Relaxed structures: Fdd2 Sr3P4(110) on C2/m Ga2O3(100)

1 cell of Sr3P4(110) on 4 of Ga2O3(100), with [001] along [010]; the film is strained by +4.2% and +3.4% in the plane and −1.7% along its normal. The learned potential PET-MAD placed the film on the substrate, for up to three pairs of terminations. DFT then relaxed up to 6 Å on each side of the interface, with the rest of the substrate held and the rest of the film rigid, and the same atoms of each slab alone.

The interface (64 Ga, 96 O, 32 P and 24 Sr atoms), relaxed in r2SCAN+rVV10:
216
Lattice="6.0793 0 0 0 11.6139 0 0 0 60.48" pbc="T T F"
O 1.518 1.219 7.804
O 4.557 1.219 7.804
O 1.52 4.522 7.822
O 4.559 4.522 7.822
O 1.518 7.026 7.804
O 4.557 7.026 7.804
O 1.52 10.329 7.822
O 4.559 10.329 7.822
Ga 3.038 5.777 8.081
Ga 6.077 5.777 8.081
Ga 3.038 11.584 8.081
Ga 6.077 11.584 8.081
Ga 1.519 2.866 8.681
Ga 4.559 2.866 8.681
Ga 1.519 8.673 8.681
Ga 4.559 8.673 8.681
O -0.001 2.855 9.743
O 3.039 2.855 9.743
O -0.001 8.661 9.743
O 3.039 8.661 9.743
O 0 5.8 9.972
O 3.04 5.8 9.972
O 0 11.607 9.972
O 3.04 11.607 9.972
Ga 1.52 5.769 10.986
Ga 4.559 5.769 10.986
Ga 1.52 11.575 10.986
Ga 4.559 11.575 10.986
Ga 3.038 2.958 11.692
Ga 6.077 2.958 11.692
Ga 3.038 8.765 11.692
Ga 6.077 8.765 11.692
O 1.518 4.153 11.827
O 4.558 4.153 11.827
O 1.518 9.96 11.827
O 4.558 9.96 11.827
O 1.519 1.573 11.896
O 4.559 1.573 11.896
O 1.519 7.38 11.896
O 4.559 7.38 11.896
O 0 2.749 13.716
O 3.04 2.749 13.716
O 0 8.556 13.716
O 3.04 8.556 13.716
O 0 0.141 13.804
O 3.04 0.141 13.804
O 0 5.948 13.804
O 3.04 5.948 13.804
Ga 1.52 1.353 13.884
Ga 4.559 1.353 13.884
Ga 1.52 7.16 13.884
Ga 4.559 7.16 13.884
Ga 0 4.341 14.691
Ga 3.04 4.341 14.691
Ga 0 10.148 14.691
Ga 3.04 10.148 14.691
O 1.52 4.299 15.73
O 4.559 4.299 15.73
O 1.52 10.106 15.73
O 4.559 10.106 15.73
O 1.52 1.485 15.814
O 4.559 1.485 15.814
O 1.52 7.292 15.814
O 4.559 7.292 15.814
Ga 0 1.442 16.853
Ga 3.04 1.442 16.853
Ga 0 7.249 16.853
Ga 3.04 7.249 16.853
Ga 1.52 4.431 17.66
Ga 4.559 4.431 17.66
O 0 5.643 17.74
O 3.04 5.643 17.74
Ga 1.52 10.237 17.66
Ga 4.559 10.237 17.66
O 0 11.45 17.74
O 3.04 11.45 17.74
O 0 3.035 17.828
O 3.04 3.035 17.828
O 0 8.842 17.828
O 3.04 8.842 17.828
O 1.52 1.599 19.745
O 4.559 1.599 19.745
O 1.52 4.206 19.657
O 4.559 4.206 19.657
O 1.52 7.406 19.745
O 4.559 7.406 19.745
O 1.52 10.013 19.657
O 4.559 10.013 19.657
Ga 0 2.811 19.825
Ga 3.04 2.811 19.825
Ga 0 8.618 19.825
Ga 3.04 8.618 19.825
Ga 1.52 5.799 20.633
Ga 4.559 5.799 20.633
Ga 1.52 11.606 20.633
Ga 4.559 11.606 20.633
O 0 5.756 21.671
O 3.04 5.756 21.671
O 0 11.563 21.671
O 3.04 11.563 21.671
O 0 2.942 21.755
O 3.04 2.942 21.755
O 0 8.749 21.755
O 3.04 8.749 21.755
Ga 1.52 2.9 22.794
Ga 4.559 2.9 22.794
Ga 1.52 8.707 22.794
Ga 4.559 8.707 22.794
Ga 0 0.081 23.602
Ga 3.04 0.081 23.602
Ga 0 5.888 23.602
Ga 3.04 5.888 23.602
O 1.52 1.293 23.682
O 4.559 1.293 23.682
O 1.52 7.1 23.682
O 4.559 7.1 23.682
O 1.52 4.492 23.77
O 4.559 4.492 23.77
O 1.52 10.299 23.77
O 4.559 10.299 23.77
O 0.007 5.663 25.582
O 3.037 5.667 25.597
O 0.009 11.471 25.606
O 3.026 11.47 25.604
O 0.009 3.057 25.673
O 3.025 3.059 25.713
Ga 4.561 4.248 25.748
O 0.009 8.865 25.67
O 3.038 8.86 25.659
Ga 1.515 4.269 25.765
Ga 1.525 10.076 25.766
Ga 4.558 10.069 25.753
Ga 0.018 7.253 26.533
Ga 2.992 1.441 26.595
Ga 0.026 1.459 26.575
Ga 3.039 7.267 26.551
O 4.556 1.433 27.541
O 1.52 7.221 27.6
O 4.577 7.228 27.57
O 1.5 1.431 27.674
O 1.502 4.41 27.709
O 4.586 4.443 27.661
O 4.55 10.129 27.673
O 1.534 10.155 27.712
Ga 3.065 4.364 28.66
Ga 6.065 10.158 28.687
Ga 6.062 4.362 28.76
Ga 3.059 10.17 28.767
Ga 4.537 1.463 29.43
Ga 1.539 7.26 29.527
Ga 4.572 7.267 29.46
O 3.097 0.189 29.611
O 5.996 2.741 29.637
O 3.058 8.492 29.61
O 5.986 0.07 29.737
Ga 1.475 1.426 29.711
O 3.114 2.847 29.703
O 3.058 5.915 29.769
O 0.004 5.983 29.756
O 0.018 8.578 29.756
Sr 2.31 4.389 31.862
P 1.732 1.499 32.032
Sr 0.433 10.229 32.011
P 1.868 7.468 32.89
P 3.288 9.189 33.019
P 6.012 1.446 33.234
Sr 3.363 0.522 34.11
Sr 4.885 6.882 34.081
P 1.835 5.972 34.638
P 3.378 4.314 34.662
P 0.283 11.559 34.876
Sr 0.439 3.198 35.658
Sr 1.867 8.952 35.778
P 1.7 0.405 36.582
P 4.812 8.178 36.821
Sr 4.895 11.231 37.502
Sr 3.392 5.386 37.577
P 4.862 2.685 38.49
P 0.213 4.439 38.475
P 3.356 8.462 38.472
Sr 1.776 1.936 39.361
Sr 0.269 7.738 39.36
P 4.864 1.178 40.233
P 3.353 7.024 40.243
P 0.217 11.04 40.237
Sr 3.391 10.093 41.14
Sr 4.896 4.251 41.218
P 4.794 7.326 41.922
P 1.756 3.469 42.214
Sr 1.855 6.546 42.918
Sr 0.352 0.701 42.993
P 0.316 3.777 43.888
P 1.822 9.614 43.907
P 3.253 11.368 43.892
Sr 3.309 3.054 44.776
Sr 4.815 8.865 44.778
P 1.824 8.107 45.649
P 0.313 2.339 45.659
P 3.256 6.355 45.654
Sr 0.352 5.409 46.557
Sr 1.856 11.18 46.635
P 1.754 2.641 47.338
P 4.85 10.435 47.589
Sr 4.909 1.853 48.351
Sr 3.396 7.7 48.367
P 3.356 10.731 49.236
P 4.839 4.955 49.334
P 0.288 6.652 49.416
Sr 1.753 4.041 50.029
Sr 0.243 10.047 50.258
P 3.177 9.298 51.019
P 0.147 1.778 51.151
P 4.821 3.567 51.156
Sr 3.479 0.664 51.91
Sr 4.75 6.737 51.882
P 4.599 9.601 52.674

The strained slab of Fdd2 Sr3P4(110) alone (32 P and 24 Sr atoms), relaxed in r2SCAN+rVV10:
56
Lattice="6.0793 0 0 0 11.6139 0 0 0 34.56" pbc="T T F"
P 1.566 1.232 6.674
Sr 0.423 10.167 7.417
Sr 1.688 4.068 7.454
P 1.766 7.272 8.206
P 3.16 9.052 8.191
P 0.126 1.502 8.308
Sr 3.254 0.787 9.109
Sr 4.774 6.783 9.314
P 3.31 4.172 9.906
P 1.779 5.865 10.017
P 0.294 0.097 10.103
Sr 0.339 3.099 10.973
Sr 1.852 8.972 10.996
P 1.794 0.367 11.781
P 4.792 8.16 12.024
Sr 4.878 11.228 12.713
Sr 3.375 5.383 12.789
P 4.845 2.682 13.702
P 0.197 4.436 13.687
P 3.339 8.459 13.684
Sr 1.759 1.933 14.573
Sr 0.253 7.735 14.572
P 4.847 1.175 15.444
P 0.2 11.037 15.449
P 3.336 7.021 15.454
Sr 4.879 4.248 16.43
Sr 3.375 10.091 16.352
P 4.777 7.323 17.133
P 1.74 3.466 17.426
Sr 1.838 6.543 18.13
Sr 0.336 0.698 18.205
P 0.299 3.774 19.1
P 1.805 9.611 19.119
P 3.236 11.366 19.104
Sr 3.292 3.051 19.988
Sr 4.799 8.862 19.99
P 0.296 2.336 20.871
P 3.24 6.352 20.866
P 1.807 8.104 20.861
Sr 0.335 5.406 21.769
Sr 1.839 11.177 21.847
P 1.737 2.639 22.55
P 4.834 10.432 22.801
Sr 4.892 1.851 23.563
Sr 3.379 7.698 23.579
P 3.339 10.728 24.448
P 4.822 4.952 24.546
P 0.271 6.649 24.628
Sr 1.736 4.038 25.24
Sr 0.226 10.044 25.47
P 3.161 9.295 26.231
P 0.13 1.775 26.363
P 4.805 3.564 26.368
Sr 3.462 0.661 27.122
Sr 4.734 6.734 27.094
P 4.583 9.599 27.886
